Relaxed point defects in Mo (Im-3m)

Each is one defect in a periodic cell, named by the atoms that it adds and removes. Nearby atoms may have rearranged, and its site needn't be the most stable one. Unless it was free, the lattice is the bulk crystal's, which may come from another functional.

One Mo vacancy (Mo53), relaxed in LDA:
53
Lattice="0 0 -9.3343 0 9.3343 0 9.3343 0 0" pbc="T T T"
Mo 1.545 1.545 -7.789
Mo 7.789 1.545 -7.789
Mo 4.667 1.555 -7.779
Mo 1.555 4.667 -7.779
Mo 4.667 4.667 -7.787
Mo 7.779 4.667 -7.779
Mo 1.545 7.789 -7.789
Mo 4.667 7.779 -7.779
Mo 7.789 7.789 -7.789
Mo 0 0 -6.252
Mo 3.106 0 -6.228
Mo 6.228 0 -6.228
Mo 0 3.106 -6.228
Mo 3.108 3.108 -6.226
Mo 6.226 3.108 -6.226
Mo 0 6.228 -6.228
Mo 3.108 6.226 -6.226
Mo 6.226 6.226 -6.226
Mo 4.667 1.548 -4.667
Mo 1.555 1.555 -4.667
Mo 7.779 1.555 -4.667
Mo 1.548 4.667 -4.667
Mo 4.667 4.667 -4.667
Mo 7.787 4.667 -4.667
Mo 1.555 7.779 -4.667
Mo 4.667 7.787 -4.667
Mo 7.779 7.779 -4.667
Mo 0 0 -3.082
Mo 3.106 0 -3.106
Mo 6.228 0 -3.106
Mo 0 3.106 -3.106
Mo 3.108 3.108 -3.108
Mo 6.226 3.108 -3.108
Mo 0 6.228 -3.106
Mo 3.108 6.226 -3.108
Mo 6.226 6.226 -3.108
Mo 4.667 1.555 -1.555
Mo 1.555 4.667 -1.555
Mo 7.779 4.667 -1.555
Mo 4.667 7.779 -1.555
Mo 1.545 1.545 -1.545
Mo 7.789 1.545 -1.545
Mo 4.667 4.667 -1.548
Mo 1.545 7.789 -1.545
Mo 7.789 7.789 -1.545
Mo 3.082 0 0
Mo 6.252 0 0
Mo 0 3.082 0
Mo 3.106 3.106 0
Mo 6.228 3.106 0
Mo 3.106 6.228 0
Mo 6.228 6.228 0
Mo 0 6.252 0
